Relaxed surfaces of Ba2Ir3O8 (C2/m)

Miller indices refer to the conventional cell with roughly a = 12.1 Å, b = 6.5 Å, c = 5.5 Å, beta = 110.5°. A slab's termination, or an adsorbate's site, needn't be the most stable one. Unless it was free, the lattice is the bulk crystal's, which may come from another functional.

A (100) slab with H2O added as an adsorbate (8 Ba, 2 H, 12 Ir and 33 O atoms), relaxed in r2SCAN with the first 16 atoms held:
55
Lattice="6.4352 0 0 0.0186 10.9173 0 0 0 26.2337" pbc="T T F"
Ba 2.892 1.25 6.989
Ba 2.902 6.709 6.989
O 2.823 4.472 7.926
O 2.833 9.93 7.927
O 4.773 2.32 8.014
O 4.784 7.779 8.015
O 6.084 4.879 8.104
O 6.094 10.337 8.104
O 1.082 2.246 8.164
O 1.093 7.704 8.167
Ir 4.469 3.965 9.023
Ir 4.479 9.424 9.024
Ir 6.075 1.257 9.072
Ir 1.271 4.006 9.072
Ir 6.084 6.715 9.074
Ir 1.281 9.465 9.073
O 4.591 0.285 9.976
O 6.089 3.136 10.031
O 4.598 5.743 9.972
O 6.099 8.596 10.035
O 0.977 0.2 10.112
O 2.922 3.427 10.111
O 0.982 5.653 10.112
O 2.932 8.901 10.117
Ba 2.792 1.321 11.52
Ba 2.789 6.794 11.513
Ba 5.899 4.616 12.217
Ba 5.913 10.101 12.203
O 1.279 0.286 13.632
O 5.775 2.484 13.584
O 1.277 5.761 13.595
O 5.776 7.993 13.62
O 2.611 2.814 13.683
O 4.08 5.69 13.704
O 2.604 8.289 13.704
O 4.095 0.195 13.783
Ir 0.991 1.949 14.65
Ir 2.623 4.689 14.629
Ir 0.98 7.403 14.649
Ir 4.231 1.994 14.702
Ir 4.234 7.442 14.691
Ir 2.624 10.152 14.679
O 1.176 3.715 15.534
O 2.614 1.09 15.635
O 2.61 6.519 15.617
O 1.171 9.155 15.586
O 3.957 3.663 15.668
O 3.918 9.068 15.738
O 5.876 1.499 15.799
O 5.864 6.885 15.765
Ba 5.788 10.185 16.735
Ba 5.869 4.686 16.875
H 2.176 6.271 17.08
O 1.774 6.096 18.003
H 1.677 6.987 18.348

A (100) slab with NH3 added as an adsorbate (8 Ba, 3 H, 12 Ir, 1 N and 32 O atoms), relaxed in r2SCAN with the first 16 atoms held:
56
Lattice="6.4352 0 0 0.0186 10.9173 0 0 0 26.2337" pbc="T T F"
Ba 2.892 1.25 6.989
Ba 2.902 6.709 6.989
O 2.823 4.472 7.926
O 2.833 9.93 7.927
O 4.773 2.32 8.014
O 4.784 7.779 8.015
O 6.084 4.879 8.104
O 6.094 10.337 8.104
O 1.082 2.246 8.164
O 1.093 7.704 8.167
Ir 4.469 3.965 9.023
Ir 4.479 9.424 9.024
Ir 6.075 1.257 9.072
Ir 1.271 4.006 9.072
Ir 6.084 6.715 9.074
Ir 1.281 9.465 9.073
O 4.589 0.286 9.974
O 6.089 3.137 10.032
O 4.6 5.742 9.975
O 6.099 8.596 10.034
O 0.975 0.198 10.112
O 2.922 3.43 10.112
O 0.985 5.655 10.112
O 2.932 8.895 10.115
Ba 2.786 1.326 11.52
Ba 2.798 6.79 11.519
Ba 5.904 4.621 12.215
Ba 5.905 10.092 12.204
O 1.264 0.289 13.623
O 5.755 2.504 13.6
O 1.284 5.768 13.599
O 5.777 7.985 13.618
O 2.595 2.817 13.69
O 4.098 5.673 13.747
O 2.609 8.281 13.699
O 4.082 0.211 13.757
Ir 0.974 1.946 14.649
Ir 2.612 4.696 14.642
Ir 4.213 1.99 14.706
Ir 0.989 7.406 14.655
Ir 4.233 7.445 14.703
Ir 2.621 10.155 14.661
O 1.151 3.717 15.53
O 2.597 1.079 15.628
O 2.613 6.53 15.629
O 1.181 9.162 15.573
O 3.902 3.633 15.72
O 3.928 9.09 15.717
O 5.86 1.484 15.798
O 5.875 6.922 15.793
Ba 5.806 10.166 16.745
Ba 5.821 4.704 16.818
H 2.358 5.768 17.407
H 2.473 4.182 17.684
N 2.114 5.042 18.096
H 2.624 5.227 18.952

A (100) slab (8 Ba, 12 Ir and 32 O atoms), relaxed in r2SCAN with the first 16 atoms held:
52
Lattice="6.4352 0 0 0.0186 10.9173 0 0 0 26.2337" pbc="T T F"
Ba 2.892 1.25 6.989
Ba 2.902 6.709 6.989
O 2.823 4.472 7.926
O 2.833 9.93 7.927
O 4.773 2.32 8.014
O 4.784 7.779 8.015
O 6.084 4.879 8.104
O 6.094 10.337 8.104
O 1.082 2.246 8.164
O 1.093 7.704 8.167
Ir 4.469 3.965 9.023
Ir 4.479 9.424 9.024
Ir 6.075 1.257 9.072
Ir 1.271 4.006 9.072
Ir 6.084 6.715 9.074
Ir 1.281 9.465 9.073
O 4.589 0.285 9.974
O 6.089 3.137 10.033
O 4.598 5.743 9.974
O 6.099 8.596 10.034
O 0.976 0.199 10.111
O 2.922 3.431 10.112
O 0.985 5.656 10.112
O 2.932 8.893 10.115
Ba 2.788 1.328 11.524
Ba 2.796 6.788 11.523
Ba 5.901 4.629 12.205
Ba 5.911 10.088 12.207
O 1.267 0.302 13.616
O 5.765 2.526 13.614
O 1.276 5.76 13.615
O 5.772 7.98 13.609
O 2.598 2.821 13.694
O 2.606 8.282 13.693
O 4.09 0.214 13.756
O 4.096 5.674 13.75
Ir 0.981 1.953 14.656
Ir 4.218 1.994 14.705
Ir 2.613 4.703 14.653
Ir 0.989 7.411 14.653
Ir 4.226 7.452 14.701
Ir 2.622 10.161 14.655
O 2.604 1.08 15.625
O 1.173 3.713 15.563
O 2.612 6.54 15.621
O 1.177 9.171 15.561
O 3.916 3.641 15.711
O 3.924 9.096 15.712
O 5.864 1.49 15.802
O 5.872 6.943 15.798
Ba 5.797 4.707 16.74
Ba 5.803 10.169 16.736
